Relaxed structures from a DFT study of interstitial H near the interface of amorphous Al2O3 on amorphous InGa3Zn2O8

They can include metastable forms and reference structures, such as a clean host or a free molecule. Learned potentials proposed many of the starting structures, and made any amorphous part.

A periodic cell (Al104Ga60HIn20O316Zn40, net moment 1 μB), relaxed in HSE06:
541
Lattice="11 11 0 -11 11 0 0 0 25.3497" pbc="T T T"
Ga -2.634 3.941 0.22
O -3.141 9.361 0.22
O 7.862 9.364 0.22
Ga -2.632 14.954 0.23
O 0.268 9.899 0.276
O 0.27 20.9 0.272
In 2.526 3.899 0.403
In 2.528 14.899 0.404
O -5.396 7.194 0.7
O 5.609 7.198 0.716
Zn -3.477 11.3 0.705
Zn 7.531 11.307 0.7
Zn -7.42 11.683 0.668
Zn 3.578 11.682 0.666
Ga -1.425 9.081 0.924
Ga -5.465 16.243 0.947
Ga 5.537 16.242 0.945
Ga -1.423 20.084 0.923
Ga 3.432 7.337 0.981
Ga 3.438 18.336 0.978
O -2.061 5.494 1.144
O 3.679 5.47 1.115
O 3.681 16.468 1.117
In -0.03 6.19 1.231
O 1.504 7.715 1.171
O -5.221 14.183 1.197
O 5.782 14.188 1.195
O -2.057 16.503 1.157
In -0.025 17.192 1.235
O 1.509 18.718 1.17
O -2.023 2.861 1.595
O -2.026 13.868 1.601
O 0.332 0.993 1.731
Zn -0.074 2.881 1.654
O -7.727 10.125 1.743
O 3.27 10.125 1.743
O 0.329 11.992 1.733
O -8.04 13.305 1.671
O 2.961 13.304 1.669
Zn -0.077 13.88 1.656
Zn -9.57 9.693 1.884
Zn 1.428 9.691 1.887
O -2.031 10.538 2.144
O 8.971 10.541 2.142
O -4.728 11.353 2.2
O 6.276 11.356 2.192
O 0.732 4.485 2.34
O -1.131 7.797 2.324
O 0.737 15.484 2.338
O -1.127 18.804 2.325
Ga -4.96 13.1 2.616
Ga 6.04 13.101 2.612
O -7.075 7.82 2.748
O 3.92 7.821 2.749
O -5.019 5.52 2.781
Zn -2.705 6.412 2.771
O -5.021 16.517 2.783
Zn -2.698 17.42 2.781
O -3.759 8.003 3.102
O 7.241 8.005 3.107
Ga -0.722 11.386 3.132
Ga 10.28 11.388 3.131
Zn -2.318 3.669 3.28
Ga -5.395 7.296 3.321
Ga 5.604 7.295 3.311
Zn -2.324 14.675 3.284
Ga -7.158 9.884 3.454
Ga 3.839 9.884 3.454
In -3.72 10.008 3.479
In 7.28 10.012 3.474
Ga -8.179 13.024 3.456
Ga 2.82 13.024 3.454
O 0.365 9.842 3.59
O 0.369 20.846 3.59
O 0.941 6.736 3.89
O -3.725 13.446 3.942
O 7.275 13.446 3.939
O -6.353 13.548 3.858
O 4.647 13.548 3.854
Zn -6.23 15.584 3.912
Zn 4.77 15.584 3.907
O 0.941 17.736 3.885
Ga -0.299 8.084 3.961
Ga -0.295 19.088 3.961
Ga 1.253 4.826 4.076
O -8.136 11.363 4.138
O 2.858 11.363 4.137
Ga 1.254 15.825 4.074
O -1.004 1.837 4.283
O -2.317 5.237 4.307
Zn 2.796 7.141 4.295
O -1.003 12.833 4.286
O -2.318 16.241 4.314
Zn 2.796 18.14 4.29
O -5.59 9.748 4.386
O 5.409 9.755 4.383
O 1.753 2.961 4.573
O 1.754 13.962 4.572
O 3.093 5.214 4.664
O 3.094 16.215 4.66
O -8.054 8.921 5.012
O 2.946 8.923 5.013
O -2.387 10.671 4.958
O 8.614 10.673 4.955
O -5.876 7.214 5.146
O 5.122 7.217 5.14
Zn -9.408 10.344 5.117
Zn 1.588 10.342 5.116
Ga -2.703 12.515 5.215
Ga 8.296 12.516 5.213
O -0.979 8.024 5.634
Ga -5.529 13.456 5.564
Ga 5.471 13.457 5.56
O -5.104 15.261 5.625
O 5.897 15.262 5.62
O -0.975 19.026 5.634
O 0.515 4.701 5.818
O 0.514 15.701 5.816
Zn -0.308 2.912 5.869
Zn -0.31 13.913 5.869
Ga -6.401 8.844 5.963
Ga 4.602 8.847 5.959
O -4.37 12.154 6.113
O 6.631 12.156 6.112
In -3.201 4.975 6.21
In -3.203 15.976 6.217
Zn 4.796 5.868 6.419
Zn 4.795 16.863 6.422
O -2.254 2.85 6.503
In 2.432 3.868 6.514
O -2.255 13.849 6.505
In 2.43 14.867 6.514
Zn -0.26 6.34 6.589
Zn -0.26 17.34 6.588
In -1.89 9.574 6.713
In 9.11 9.575 6.711
O 0.576 10.298 6.704
O -6.963 13.445 6.737
O 4.038 13.447 6.734
O 0.579 21.3 6.704
O -6.469 10.434 6.984
O 4.533 10.436 6.981
O -3.91 9.176 7.236
O 7.09 9.178 7.233
Ga -4.702 10.816 7.379
Ga 6.299 10.818 7.379
O 0.954 2.48 7.453
O -1.819 5.716 7.47
O 1.321 7.067 7.479
O 0.953 13.48 7.453
O -1.817 16.717 7.473
O 1.319 18.068 7.48
O 3.615 5.091 7.735
O -4.698 6.009 7.658
O 3.61 16.09 7.735
O -4.698 17.013 7.655
O -6.784 8.04 7.776
O 4.218 8.041 7.774
Ga 0.852 8.756 7.789
Zn -9.509 11.606 7.775
Zn 1.489 11.606 7.773
Ga 0.853 19.758 7.789
O -2.138 11.258 8.103
O 8.862 11.26 8.1
Ga -6.565 12.923 8.446
Ga 4.435 12.923 8.444
O -0.89 8.84 8.477
In -2.959 13.214 8.497
In 8.042 13.215 8.496
O -0.89 19.844 8.476
Zn 2.863 6.698 8.706
Ga -7.141 9.777 8.66
Ga 3.86 9.778 8.656
O -4.882 12.167 8.697
O 6.119 12.169 8.695
Zn 2.861 17.696 8.707
In -4.828 7.824 8.778
In 6.173 7.826 8.777
O -8.961 9.518 8.919
O 2.04 9.517 8.917
O -7.853 11.732 8.88
O 3.147 11.732 8.876
Ga -5.556 15.833 8.947
Ga 5.448 15.832 8.952
O -3.878 3.99 9.067
O -3.88 14.991 9.058
Ga 0.371 2.745 9.225
Zn -2.221 5.129 9.243
Ga 0.37 13.744 9.225
Zn -2.22 16.127 9.245
O -1.348 3.221 9.544
O -1.349 14.221 9.546
O -5.525 9.702 9.624
O 5.476 9.704 9.621
O -6.518 14.301 9.65
O 4.481 14.3 9.649
O 0.261 0.878 9.707
O 0.26 11.877 9.707
Ga -1.406 10.953 9.81
Ga 9.595 10.952 9.807
O 1.601 3.957 9.862
Ga -1.507 7.915 9.931
O 1.6 14.957 9.863
Ga -1.506 18.915 9.928
O -6.14 6.296 9.97
O 4.859 6.297 9.968
O -3.225 7.318 9.975
O -3.225 18.319 9.974
O -0.945 6.239 10.382
Zn -9.064 11.047 10.368
Zn 1.936 11.045 10.364
O -0.945 17.24 10.383
O 2.099 6.909 10.641
Zn -4.709 11.248 10.565
Zn 6.291 11.249 10.563
O -2.784 12.024 10.576
O 8.217 12.023 10.574
O 2.1 17.907 10.643
Ga 3.081 3.349 10.836
Ga 3.081 14.349 10.835
O -1.211 9.481 10.998
O -1.209 20.481 10.995
In 0.721 5.403 11.206
In 0.72 16.4 11.209
O -8.015 9.795 11.348
O 2.987 9.794 11.344
O -8.551 12.748 11.519
O 2.449 12.746 11.515
In -1.84 2.604 11.69
Zn -3.155 6.314 11.75
In -1.839 13.605 11.693
Zn -3.154 17.315 11.748
Ga 4.446 6.36 11.77
Ga 4.445 17.36 11.772
Ga 2.203 8.276 11.905
Ga 2.203 19.275 11.906
O 3.576 4.659 12.049
O 3.578 15.658 12.049
O -0.02 3.554 12.07
O -5.669 12.019 12.078
O 5.332 12.019 12.076
O -0.017 14.551 12.076
O -2.809 15.453 12.147
O -2.808 4.453 12.15
O -4.918 6.909 12.421
O 6.082 6.911 12.418
Zn -7.308 11.142 12.541
Zn 3.69 11.145 12.536
O -0.692 1.069 12.823
Ga 1.087 1.534 12.808
O -0.695 12.063 12.822
Ga 1.083 12.533 12.802
Ga -1.137 9.105 12.856
Ga -1.137 20.103 12.851
O 3.502 7.461 12.984
O -2.494 7.848 12.97
O 0.635 8.325 13
O 3.503 18.462 12.986
O -2.493 18.846 12.969
O 0.635 19.325 13
O 0.668 5.648 13.309
O 0.671 16.648 13.308
Ga -4.796 12.854 13.423
Ga 6.205 12.852 13.422
Ga 6.75 8.24 13.549
O -9.011 11.06 13.525
O 1.986 11.057 13.519
Ga -4.251 8.24 13.551
O -2.954 13.104 13.622
O 8.047 13.102 13.623
O -4.992 14.661 13.701
O 6.008 14.659 13.704
Al -3.163 4.089 13.841
Al 0.146 4.062 13.83
Zn 4.134 4.134 13.783
O -4.427 10.031 13.796
O 6.581 10.033 13.795
Al -3.162 15.089 13.839
Al 0.156 15.063 13.843
Zn 4.134 15.134 13.783
O 1.371 2.803 14.049
O 1.382 13.798 14.042
Al 0.726 7.066 14.287
Al 0.726 18.066 14.287
O -1.27 10.024 14.445
O 9.728 10.025 14.438
O -1.455 4.027 14.603
Ga -1.54 11.943 14.583
Ga 9.463 11.945 14.582
O -1.454 15.028 14.6
O -3.484 5.606 14.806
Al -7.235 7.502 14.828
Al 3.765 7.499 14.824
O -3.483 16.605 14.805
O 4.225 5.707 15.026
O 4.225 16.707 15.027
O -5.206 7.613 15.105
O 5.795 7.613 15.101
O -7.591 9.303 15.101
O 3.412 9.301 15.095
O -5.466 12.358 15.129
O 5.542 12.357 15.13
Al -8.953 10.476 15.159
Al 2.05 10.475 15.152
O 2.118 6.812 15.28
O -0.645 7.285 15.336
Al -4.504 10.841 15.329
Al 6.505 10.84 15.329
O 2.117 17.814 15.281
O -0.645 18.286 15.335
O 3.328 3.436 15.52
O 3.332 14.435 15.521
Al -5.101 5.794 15.637
Al -5.101 16.792 15.634
Al -2.205 6.498 15.741
Al -2.205 17.496 15.74
Al 1.511 2.519 15.825
Al 1.519 13.517 15.817
O -0.425 1.912 15.881
O 0.859 4.297 15.908
Al 2.561 5.135 15.867
Al -1.008 8.998 15.947
O -2.914 11.384 15.91
O 8.096 11.378 15.916
O -0.421 12.913 15.874
O 0.859 15.298 15.884
Al 2.562 16.136 15.865
Al -1.014 20 15.939
O 0.723 9.655 16.038
O 2.34 11.959 16.049
O 0.714 20.66 16.041
O -2.692 8.222 16.101
O -8.666 11.962 16.054
O -2.693 19.221 16.097
Al -6.167 13.702 16.176
Al 4.839 13.703 16.173
Al -1.125 3.574 16.385
Al -1.128 14.572 16.379
O -5.221 9.8 16.531
O 5.785 9.801 16.528
O -5.135 15.13 16.493
O 5.867 15.132 16.494
Al -4.362 8.217 16.748
Al 6.637 8.215 16.745
Al -6.886 9.353 16.745
Al 4.12 9.353 16.736
O -1.942 5.19 16.939
O -1.942 16.188 16.94
O -2.827 2.881 16.962
O -6.893 7.642 17.018
O 4.114 7.643 17.016
O -2.826 13.88 16.954
O -4.245 6.378 17.182
O -4.246 17.378 17.179
Al -3.608 4.428 17.365
Al -3.611 15.427 17.364
Al -2.943 12.219 17.478
Al 8.06 12.219 17.478
O 2.665 5.306 17.612
O -8.044 10.201 17.64
O 2.969 10.2 17.637
O 2.655 16.304 17.61
O -6.601 12.95 17.669
O 4.406 12.95 17.666
O 1.64 2.574 17.776
Al 1.221 9.626 17.768
O 1.645 13.575 17.766
Al 1.206 20.63 17.773
Al -8.226 12.031 17.915
Al 2.782 12.03 17.91
O -0.709 9.115 18.101
Al 2.938 17.976 18.148
O -0.718 20.129 18.112
O -0.578 3.484 18.199
Al 2.949 6.976 18.151
O 1.496 7.963 18.238
O -0.572 14.48 18.191
O 1.485 18.964 18.233
Al 1.28 4.345 18.331
O -4.37 11.622 18.33
O 6.636 11.623 18.335
Al 1.277 15.342 18.337
O -1.508 11.791 18.428
Al 0.026 1.817 18.532
O -4.066 8.539 18.476
O 6.934 8.538 18.472
O 9.464 11.831 18.48
Al 0.037 12.808 18.511
O 0.218 5.742 18.594
O -10.007 11.223 18.581
O 1.009 11.219 18.576
O 0.215 16.741 18.598
Al -3.655 6.837 18.938
Al -3.658 17.838 18.936
Al -1.438 5.073 18.953
Al -0.151 7.446 18.954
Al -1.441 16.073 18.951
Al -0.158 18.449 18.954
O -3.395 4.791 19.087
O -1.909 6.876 19.084
O -3.404 15.797 19.085
O -1.911 17.876 19.08
Al -5.771 12.558 19.216
Al 5.236 12.559 19.212
Al -1.436 10.248 19.329
Al 9.557 10.265 19.341
Al -4.526 10.069 19.395
Al 6.474 10.067 19.389
O -6.188 9.368 19.64
O 4.815 9.365 19.644
O -7.505 11.936 19.668
O 3.498 11.942 19.664
H -2.622 13.367 19.684
O 3.557 6.803 19.777
O 3.553 17.801 19.773
O 1.976 4.259 20.067
O -4.948 6.444 20.093
O 6.054 6.453 20.097
O -4.98 13.934 20.143
O 6.059 13.917 20.133
O 1.969 15.253 20.068
O 0.575 1.91 20.245
O -2.929 10.098 20.213
O 8.063 10.091 20.219
O 0.569 12.907 20.233
Al -9.92 11.163 20.473
Al 1.086 11.162 20.466
Al -4.773 15.717 20.534
Al 6.237 15.704 20.525
Al -6 7.842 20.622
Al 4.999 7.845 20.632
O -8.812 9.748 20.587
O 2.198 9.753 20.592
O -5.175 11.479 20.624
O 5.812 11.471 20.624
O -1.125 4.711 20.676
O 0.279 7.509 20.674
Al -7.138 10.469 20.671
Al 3.874 10.48 20.671
O -1.13 15.712 20.675
O 0.276 18.509 20.674
Al 3.029 5.506 20.823
O -0.459 10.333 20.759
Al 3.03 16.499 20.817
O -0.466 21.34 20.77
Al 1.399 3.046 21.241
Al 1.387 14.04 21.241
O 4.453 4.616 21.406
O 4.454 15.6 21.387
Al 0.132 5.839 21.528
Al 1.818 8.16 21.529
Al -4.334 12.841 21.478
Al 6.665 12.824 21.482
Al 0.131 16.84 21.522
Al 1.815 19.157 21.527
O -4.653 8.613 21.574
O 6.341 8.611 21.595
O 1.886 6.262 21.924
O -7.318 8.212 21.871
O 3.682 8.207 21.879
Al -3.293 9.585 21.875
Al 7.702 9.586 21.882
O 1.887 17.257 21.918
O -3.728 4.884 22.031
O -2.666 13.367 22.012
O 8.339 13.356 21.976
O -3.731 15.891 22.037
Al -2.04 4.226 22.144
Al -2.036 15.246 22.16
O -9.901 11.41 22.267
O 1.094 11.416 22.261
O -8.228 13.454 22.251
O 2.765 13.455 22.251
O 0.503 3.991 22.392
O 0.491 14.987 22.392
O -6.997 10.939 22.472
O 4.002 10.942 22.477
Al -0.282 10.186 22.578
Al -0.283 21.187 22.585
O -1.809 9.064 22.703
Al -6.78 14.389 22.66
Al 4.217 14.387 22.654
O -1.813 20.068 22.711
O -1.131 6.043 22.762
O -3.8 11.098 22.849
O 7.196 11.11 22.843
O -5.293 13.452 22.847
O 5.706 13.453 22.842
O -1.137 17.05 22.752
O 0.905 8.84 23.032
Al -8.431 11.828 23.036
Al 2.564 11.827 23.035
O 0.903 19.835 23.031
Al -4.349 5.776 23.437
O -5.916 6.409 23.413
O 5.085 6.414 23.439
Al -4.35 16.779 23.447
Al -1.673 7.484 23.538
Al -6.711 7.924 23.472
Al 4.29 7.93 23.48
Al -5.535 10.817 23.507
Al 5.464 10.82 23.512
Al -2.485 12.347 23.472
Al 8.525 12.368 23.461
Al -1.674 18.487 23.54
O -1.678 3.782 23.94
O -0.972 11.477 23.866
O 10.028 11.484 23.865
O -3.344 7.122 24.021
O -1.677 14.811 23.957
O -3.342 18.122 24.03
Al 0.087 3.972 24.064
O -5.538 9.154 24.124
O 5.462 9.16 24.135
Al 0.089 14.972 24.069
O -6.892 14.482 24.418
O 4.106 14.486 24.413
O 2.96 8.038 24.634
O 2.961 19.032 24.628
O -8.852 11.556 24.687
O 2.144 11.554 24.686
O -4.307 4.596 24.827
Al 1.124 8.4 24.775
Al -5.236 13.587 24.77
Al 5.762 13.593 24.766
O -4.306 15.598 24.836
Al 1.126 19.397 24.774
O -5.832 11.86 24.898
O 5.167 11.866 24.899
O -3.421 12.902 24.873
O 7.579 12.91 24.864
O 0.967 5.152 25.011
O -0.662 7.711 24.98
Al -4.353 8.197 25.046
O 0.971 16.153 25.011
O -0.659 18.709 24.981
O 0.56 2.598 25.064
Al 6.647 8.199 25.053
O 0.556 13.595 25.066
Al 0.438 0.756 25.215
Al 0.435 11.754 25.217
